Relaxed structures from a DFT study of B on C's site next to interstitial F in SiC (P63mc)

They can include metastable forms and reference structures, such as a clean host or a free molecule. Learned potentials proposed many of the starting structures, and made any amorphous part.

A periodic cell (BC199FSi200), relaxed in r2SCAN:
401
Lattice="15.3894 0 0 -7.6947 13.3276 0 0 0 20.1543" pbc="T T T"
Si 3.075 0.004 0.004
Si 6.158 0.004 0.004
Si 9.239 0.003 0.005
Si 12.311 0.001 -0.001
Si 15.384 0.003 0.005
Si -1.54 2.666 0
Si 1.535 2.67 0.002
Si 4.617 2.67 -0.001
Si 7.698 2.67 0.002
Si 10.773 2.666 0
Si 0 5.33 0.001
Si 9.233 5.33 0.001
Si 12.311 5.328 0.004
Si -1.538 7.994 0.003
Si 10.771 7.994 0.003
Si -3.078 10.662 0.004
Si 0.003 10.663 0.002
Si 3.08 10.663 -0.002
Si 6.153 10.663 -0.002
Si 9.23 10.663 0.002
C 3.076 0.004 1.89
C 6.157 0.004 1.89
C 9.237 0.002 1.89
C 12.311 0.001 1.889
C 15.385 0.002 1.89
C -1.54 2.666 1.89
C 1.536 2.67 1.889
C 4.617 2.671 1.885
C 7.697 2.67 1.889
C 10.773 2.666 1.89
C -3.078 5.329 1.891
C 0.001 5.33 1.889
C 3.078 5.332 1.887
C 6.155 5.332 1.887
C 9.233 5.33 1.889
C -1.538 7.995 1.89
C 1.541 7.994 1.884
C 4.617 7.996 1.886
C 7.692 7.994 1.884
C 10.771 7.995 1.89
C -3.078 10.662 1.89
C 0.003 10.662 1.889
C 3.081 10.663 1.886
C 6.152 10.663 1.886
C 9.23 10.662 1.889
Si -0.001 1.779 2.519
Si 3.077 1.785 2.51
Si 6.156 1.785 2.51
Si 9.234 1.779 2.519
Si 12.311 1.777 2.519
Si -1.539 4.442 2.52
Si 1.539 4.445 2.519
Si 4.617 4.445 2.517
Si 7.694 4.445 2.519
Si 10.772 4.442 2.52
Si -3.078 7.106 2.515
Si 0.003 7.106 2.513
Si 3.079 7.107 2.516
Si 6.154 7.107 2.516
Si 9.23 7.106 2.513
Si -4.618 9.773 2.512
Si -1.539 9.773 2.512
Si 1.545 9.77 2.509
Si 4.617 9.772 2.516
Si 7.688 9.77 2.509
Si -6.16 12.442 2.511
Si -3.078 12.44 2.512
Si 0.004 12.442 2.512
Si 3.079 12.439 2.518
Si 6.154 12.439 2.518
C -0.001 1.779 4.414
C 3.077 1.789 4.399
C 6.156 1.789 4.399
C 9.234 1.779 4.414
C 12.311 1.777 4.415
C -1.539 4.443 4.415
C 1.539 4.445 4.414
C 4.617 4.446 4.412
C 7.694 4.445 4.414
C 10.772 4.443 4.415
C -3.078 7.106 4.408
C 0.005 7.105 4.406
C 3.08 7.106 4.411
C 6.153 7.106 4.411
C 9.228 7.105 4.406
C -4.619 9.773 4.407
C -1.537 9.773 4.407
C 1.55 9.767 4.397
C 4.617 9.771 4.411
C 7.683 9.767 4.397
C -6.16 12.441 4.402
C -3.078 12.441 4.407
C 0.004 12.441 4.402
C 3.079 12.438 4.414
C 6.154 12.438 4.414
Si -0.002 0.001 5.033
Si 3.074 0.016 5.004
Si 6.16 0.016 5.004
Si 9.235 0.001 5.033
Si 12.311 0 5.038
Si -1.54 2.666 5.038
Si 1.538 2.669 5.034
Si 4.617 2.671 5.03
Si 7.695 2.669 5.034
Si 10.773 2.666 5.038
Si -3.078 5.329 5.036
Si 0.001 5.33 5.036
Si 3.078 5.331 5.037
Si 6.155 5.331 5.037
Si 9.232 5.33 5.036
Si -1.532 7.99 5.016
Si 1.543 7.994 5.03
Si 4.617 7.995 5.035
Si 7.69 7.994 5.03
Si 10.766 7.99 5.016
Si -3.078 10.662 5.018
Si 0.017 10.657 5.003
Si 3.081 10.66 5.032
Si 6.152 10.66 5.032
Si 9.216 10.657 5.003
C -0.001 0.001 6.923
C 3.071 0.028 6.878
C 6.162 0.028 6.878
C 9.235 0.001 6.923
C 12.311 0 6.926
C -1.54 2.666 6.927
C 1.537 2.67 6.924
C 4.617 2.667 6.921
C 7.696 2.67 6.924
C 10.773 2.666 6.927
C -3.078 5.331 6.926
C 0.001 5.33 6.925
C 3.078 5.33 6.926
C 6.155 5.33 6.926
C 9.232 5.33 6.925
C -1.527 7.985 6.9
C 1.542 7.994 6.92
C 4.617 7.994 6.925
C 7.691 7.994 6.92
C 10.76 7.985 6.9
C -3.078 10.666 6.937
C 0.03 10.651 6.875
C 3.083 10.659 6.921
C 6.151 10.659 6.921
C 9.203 10.651 6.875
Si -4.691 11.589 7.446
Si -1.466 11.589 7.447
Si 4.617 0.89 7.538
Si -3.078 8.826 7.49
Si 0.006 8.883 7.54
Si 9.227 8.883 7.54
Si 1.55 11.55 7.548
Si 7.683 11.55 7.548
Si 1.534 0.896 7.552
Si 7.699 0.896 7.552
Si 10.773 0.889 7.559
Si 13.849 0.889 7.559
Si -0.001 3.554 7.558
Si 3.078 3.554 7.557
Si 6.155 3.554 7.557
Si 9.234 3.554 7.558
Si 12.311 3.553 7.56
Si -1.536 6.213 7.556
Si 1.54 6.218 7.557
Si 4.617 6.218 7.558
Si 7.693 6.218 7.557
Si 10.769 6.213 7.556
Si 3.08 8.884 7.555
Si 6.153 8.884 7.555
Si 4.617 11.55 7.555
C -4.692 11.581 9.29
C -1.465 11.581 9.29
C 4.617 0.88 9.438
C -3.078 8.86 9.388
C 0.002 8.884 9.438
C 9.231 8.884 9.438
Si -3.078 10.688 9.42
C 1.543 11.547 9.445
C 4.617 11.55 9.449
C 7.69 11.547 9.445
C 1.542 0.888 9.452
C 7.691 0.888 9.452
C 10.771 0.887 9.454
C 13.851 0.887 9.454
C -0.001 3.554 9.452
C 3.079 3.551 9.452
C 6.155 3.551 9.452
C 9.234 3.554 9.452
C 12.311 3.556 9.455
C -1.539 6.225 9.452
C 1.54 6.217 9.452
C 4.617 6.217 9.453
C 7.694 6.217 9.452
C 10.772 6.225 9.452
C 3.079 8.883 9.451
C 6.155 8.883 9.451
Si 12.311 -0.001 10.077
Si -1.539 2.665 10.078
Si 1.538 2.664 10.078
Si 4.617 2.66 10.078
Si 7.695 2.664 10.078
Si 10.772 2.665 10.078
Si -3.078 5.334 10.08
Si 0 5.329 10.078
Si 3.078 5.328 10.078
Si 6.155 5.328 10.078
Si 9.233 5.329 10.078
Si -1.529 8.004 10.08
Si 1.541 7.994 10.076
Si 4.617 7.994 10.077
Si 7.692 7.994 10.076
Si 10.763 8.004 10.08
Si 0 10.658 10.056
Si 3.08 10.661 10.075
Si 6.153 10.661 10.075
Si 9.233 10.658 10.056
Si -7.692 13.324 10.078
Si -4.612 13.319 10.068
Si -1.544 13.319 10.068
Si 1.536 13.324 10.078
F -3.079 11.107 10.994
C 3.084 0 11.977
C 6.149 0 11.977
C 1.537 2.665 11.966
C 4.617 2.661 11.968
C 7.697 2.665 11.966
C 10.772 2.662 11.967
C 13.85 2.662 11.967
C -3.078 5.33 11.969
C 0.006 5.318 11.966
C 3.078 5.327 11.966
C 6.155 5.327 11.966
C 9.227 5.318 11.966
C -1.519 7.969 11.969
C 1.541 7.992 11.965
C 4.617 7.994 11.965
C 7.692 7.992 11.965
C 10.752 7.969 11.969
C 0.018 10.658 11.955
C 3.086 10.661 11.963
C 6.148 10.661 11.963
C 9.216 10.658 11.955
C -7.691 13.322 11.968
C 1.534 13.322 11.968
C 4.617 13.326 11.966
B -3.078 10.659 12.403
Si 0 1.773 12.597
Si 3.07 1.775 12.596
Si 6.163 1.775 12.596
Si 9.233 1.773 12.597
Si 12.311 1.775 12.596
Si -1.539 4.439 12.598
Si 1.54 4.436 12.598
Si 4.617 4.438 12.597
Si 7.693 4.436 12.598
Si 10.772 4.439 12.598
Si -3.078 7.111 12.604
Si 0.007 7.089 12.596
Si 3.079 7.105 12.596
Si 6.154 7.105 12.596
Si 9.226 7.089 12.596
Si 1.549 9.776 12.59
Si 4.617 9.772 12.596
Si 7.684 9.776 12.59
Si -6.145 12.432 12.606
Si -0.011 12.432 12.606
Si 3.077 12.437 12.596
Si 6.157 12.437 12.596
Si -4.7 9.718 12.697
Si -1.456 9.718 12.697
Si -3.078 12.536 12.809
C -0.001 1.776 14.494
C 3.071 1.784 14.499
C 6.162 1.784 14.499
C 9.234 1.776 14.494
C 12.311 1.776 14.492
C -1.54 4.442 14.494
C 1.538 4.443 14.494
C 4.617 4.443 14.493
C 7.696 4.443 14.494
C 10.773 4.442 14.494
C -3.078 7.113 14.505
C 0 7.104 14.496
C 3.078 7.108 14.492
C 6.155 7.108 14.492
C 9.233 7.104 14.496
C 1.541 9.776 14.492
C 4.617 9.774 14.492
C 7.692 9.776 14.492
C -6.148 12.438 14.51
C -0.008 12.438 14.51
C 3.077 12.439 14.493
C 6.156 12.439 14.493
C -4.647 9.756 14.585
C -1.509 9.756 14.585
C -3.078 12.511 14.659
Si 0.001 -0.001 15.119
Si 9.232 -0.001 15.119
Si 12.311 0 15.115
Si -1.54 2.665 15.116
Si 1.535 2.669 15.119
Si 4.617 2.667 15.118
Si 7.698 2.669 15.119
Si 10.773 2.665 15.116
Si -3.078 5.332 15.118
Si 0 5.33 15.118
Si 3.077 5.331 15.115
Si 6.156 5.331 15.115
Si 9.234 5.33 15.118
Si 1.538 7.997 15.114
Si 4.617 7.997 15.114
Si 7.695 7.997 15.114
Si 0.012 10.663 15.15
Si 3.079 10.662 15.115
Si 6.155 10.662 15.115
Si 3.061 0.027 15.177
Si 6.172 0.027 15.177
Si -1.533 7.985 15.15
Si 10.766 7.985 15.15
Si -3.078 10.673 15.155
Si 9.221 10.663 15.15
C 9.237 0.002 17.011
C 12.311 0.001 17.005
C 15.386 0.002 17.011
C -1.54 2.666 17.006
C 1.535 2.667 17.01
C 4.617 2.666 17.009
C 7.698 2.667 17.01
C 10.773 2.666 17.006
C -3.078 5.329 17.01
C -0.001 5.33 17.008
C 3.077 5.332 17.004
C 6.156 5.332 17.004
C 9.235 5.33 17.008
C -1.539 7.986 17.032
C 1.538 7.997 17.006
C 4.617 7.997 17.004
C 7.695 7.997 17.006
C 10.772 7.986 17.032
C -3.078 10.662 17.041
C 0.009 10.667 17.032
C 3.078 10.663 17.006
C 6.155 10.663 17.006
C 9.224 10.667 17.032
C 3.061 0.012 17.051
C 6.172 0.012 17.051
Si 10.775 0.89 17.636
Si 13.848 0.89 17.636
Si -0.002 3.555 17.637
Si 3.076 3.555 17.636
Si 6.157 3.555 17.636
Si 9.235 3.555 17.637
Si 12.311 3.553 17.636
Si -1.54 6.213 17.647
Si 1.538 6.22 17.634
Si 4.617 6.22 17.633
Si 7.695 6.22 17.634
Si 10.773 6.213 17.647
Si 0.001 8.884 17.645
Si 3.078 8.886 17.634
Si 6.155 8.886 17.634
Si 9.232 8.884 17.645
Si 1.545 11.555 17.647
Si 4.617 11.551 17.634
Si 7.688 11.555 17.647
Si 1.527 0.895 17.656
Si 4.617 0.893 17.653
Si 7.706 0.895 17.656
Si -3.078 8.882 17.653
Si -4.622 11.554 17.656
Si -1.534 11.554 17.656
C 1.531 0.893 19.545
C 4.617 0.892 19.543
C 7.702 0.893 19.545
C 10.775 0.89 19.532
C 13.848 0.89 19.532
C -0.002 3.555 19.532
C 3.076 3.555 19.531
C 6.157 3.555 19.531
C 9.236 3.555 19.532
C 12.311 3.553 19.532
C -1.54 6.215 19.54
C 1.538 6.219 19.53
C 4.617 6.22 19.529
C 7.695 6.219 19.53
C 10.773 6.215 19.54
C -3.078 8.883 19.545
C 0.001 8.884 19.538
C 3.078 8.886 19.53
C 6.155 8.886 19.53
C 9.232 8.884 19.538
C -4.619 11.552 19.546
C -1.537 11.552 19.546
C 1.543 11.554 19.539
C 4.617 11.553 19.529
C 7.69 11.554 19.539
Si 3.077 5.332 20.152
Si 6.156 5.332 20.152
Si 1.541 7.995 20.151
Si 4.617 7.997 20.151
Si 7.692 7.995 20.151
